Relaxed structures from a DFT study of C2H4 adsorbed on Si-terminated tetragonal MoSi2(112)

They can include metastable forms and reference structures, such as a clean host or a free molecule. Learned potentials proposed many of the starting structures, and made any amorphous part.

A slab (C2H4Mo24Si60), relaxed in rev-vdW-DF2 with the first 48 atoms held:
90
Lattice="12.8556 0 0 -3.222 9.6417 0 0 0 25" pbc="T T F"
Si 3.178 3.18 6
Si 9.606 3.18 6
Si -0.039 6.394 6
Si 6.389 6.394 6
Si 3.172 9.608 6
Si 9.6 9.608 6
Si 5.609 2.397 6.673
Si 12.036 2.397 6.673
Si 2.392 5.611 6.673
Si 8.82 5.611 6.673
Si -0.825 8.825 6.673
Si 5.603 8.825 6.673
Mo 1.581 1.583 7.321
Mo 8.009 1.583 7.321
Mo 4.793 4.797 7.321
Mo 11.22 4.797 7.321
Mo 1.576 8.011 7.321
Mo 8.004 8.011 7.321
Si 3.982 0.769 7.968
Si 10.41 0.769 7.968
Si 0.765 3.983 7.968
Si 7.193 3.983 7.968
Si 3.977 7.197 7.968
Si 10.404 7.197 7.968
Si 3.196 3.199 8.641
Si 9.624 3.199 8.641
Si -0.02 6.413 8.641
Si 6.407 6.413 8.641
Si 3.191 9.627 8.641
Si 9.619 9.627 8.641
Mo 5.597 2.385 9.289
Mo 12.024 2.385 9.289
Mo 2.38 5.599 9.289
Mo 8.808 5.599 9.289
Mo -0.836 8.813 9.289
Mo 5.591 8.813 9.289
Si 1.57 1.571 9.937
Si 7.997 1.571 9.937
Si 4.781 4.785 9.937
Si 11.209 4.785 9.937
Si 1.564 7.999 9.937
Si 7.992 7.999 9.937
Si 4 0.787 10.609
Si 10.428 0.787 10.609
Si 0.784 4.001 10.609
Si 7.212 4.001 10.609
Si 3.995 7.215 10.609
Si 10.423 7.215 10.609
Mo 9.632 3.206 11.235
Mo 3.181 3.201 11.26
Mo -0.024 6.405 11.253
Mo 6.389 6.396 11.263
Mo 3.213 9.626 11.31
Mo 9.612 9.616 11.269
Si 5.542 2.454 11.842
Si 2.384 5.617 11.849
Si 12.033 2.404 11.852
Si 8.828 5.613 11.856
Si -0.839 8.828 11.873
Si 5.656 8.753 11.86
Si 8.116 1.678 12.49
Si 1.563 7.99 12.557
Si 1.588 1.556 12.734
Si 4.822 4.763 12.759
Si 11.213 4.789 12.791
Si 7.965 8.01 12.826
Mo 4.016 0.758 13.114
Mo 10.419 0.815 13.162
Mo 0.805 4.008 13.169
Mo 7.242 3.993 13.155
Mo 3.961 7.232 13.203
Mo 10.438 7.225 13.17
Si -0.019 6.357 13.828
Si 3.232 3.02 13.903
Si 9.634 3.212 13.858
Si 6.319 6.411 13.904
Si 9.635 9.56 13.879
Si 6.22 1.726 14.056
Si 4.935 9.444 14.095
Si -0.671 2.319 14.307
Si 2.725 5.341 14.28
Si 8.755 5.752 14.312
Si -0.568 8.695 14.487
Si 2.405 8.925 14.592
C 1.603 8.558 16.318
C 0.064 8.753 16.313
H 1.865 7.519 16.571
H 3.014 0.101 16.712
H -0.432 7.986 16.93
H 2.088 9.207 17.067

A slab (C2H4Mo24Si60), relaxed in rev-vdW-DF2 with the first 48 atoms held:
90
Lattice="12.8556 0 0 -3.222 9.6417 0 0 0 25" pbc="T T F"
Si 3.178 3.18 6
Si 9.606 3.18 6
Si -0.039 6.394 6
Si 6.389 6.394 6
Si 3.172 9.608 6
Si 9.6 9.608 6
Si 5.609 2.397 6.673
Si 12.036 2.397 6.673
Si 2.392 5.611 6.673
Si 8.82 5.611 6.673
Si -0.825 8.825 6.673
Si 5.603 8.825 6.673
Mo 1.581 1.583 7.321
Mo 8.009 1.583 7.321
Mo 4.793 4.797 7.321
Mo 11.22 4.797 7.321
Mo 1.576 8.011 7.321
Mo 8.004 8.011 7.321
Si 3.982 0.769 7.968
Si 10.41 0.769 7.968
Si 0.765 3.983 7.968
Si 7.193 3.983 7.968
Si 3.977 7.197 7.968
Si 10.404 7.197 7.968
Si 3.196 3.199 8.641
Si 9.624 3.199 8.641
Si -0.02 6.413 8.641
Si 6.407 6.413 8.641
Si 3.191 9.627 8.641
Si 9.619 9.627 8.641
Mo 5.597 2.385 9.289
Mo 12.024 2.385 9.289
Mo 2.38 5.599 9.289
Mo 8.808 5.599 9.289
Mo -0.836 8.813 9.289
Mo 5.591 8.813 9.289
Si 1.57 1.571 9.937
Si 7.997 1.571 9.937
Si 4.781 4.785 9.937
Si 11.209 4.785 9.937
Si 1.564 7.999 9.937
Si 7.992 7.999 9.937
Si 4 0.787 10.609
Si 10.428 0.787 10.609
Si 0.784 4.001 10.609
Si 7.212 4.001 10.609
Si 3.995 7.215 10.609
Si 10.423 7.215 10.609
Mo 3.191 3.183 11.26
Mo 9.636 3.208 11.326
Mo -0.029 6.409 11.261
Mo 6.392 6.404 11.258
Mo 3.175 9.62 11.262
Mo 9.619 9.613 11.271
Si 2.396 5.612 11.844
Si 8.837 5.598 11.85
Si -0.828 8.828 11.848
Si 5.614 2.39 11.855
Si 12.023 2.405 11.894
Si 5.596 8.824 11.854
Si 1.589 1.577 12.712
Si 7.991 1.581 12.727
Si -1.606 4.814 12.661
Si 4.786 4.789 12.716
Si 1.573 8.005 12.716
Si 7.972 8.016 12.701
Mo 10.44 0.787 13.139
Mo 4.015 0.809 13.178
Mo 0.813 4.01 13.15
Mo 7.242 4.024 13.173
Mo -2.414 7.238 13.17
Mo 4.007 7.238 13.179
Si 6.373 0.003 13.864
Si 3.168 3.197 13.856
Si -0.042 6.358 13.856
Si 6.316 6.44 13.851
Si 9.605 9.571 13.855
Si 9.542 3.073 13.981
Si 5.568 2.569 14.343
Si 2.402 5.673 14.317
Si 8.625 5.919 14.286
Si -0.666 8.761 14.327
Si 5.535 9.044 14.342
Si -0.532 2.218 14.433
C 10.3 3.49 15.75
H 10.528 4.565 15.807
C 11.522 2.633 16.119
H 9.44 3.296 16.416
H 11.219 1.693 16.605
H -0.64 3.17 16.784
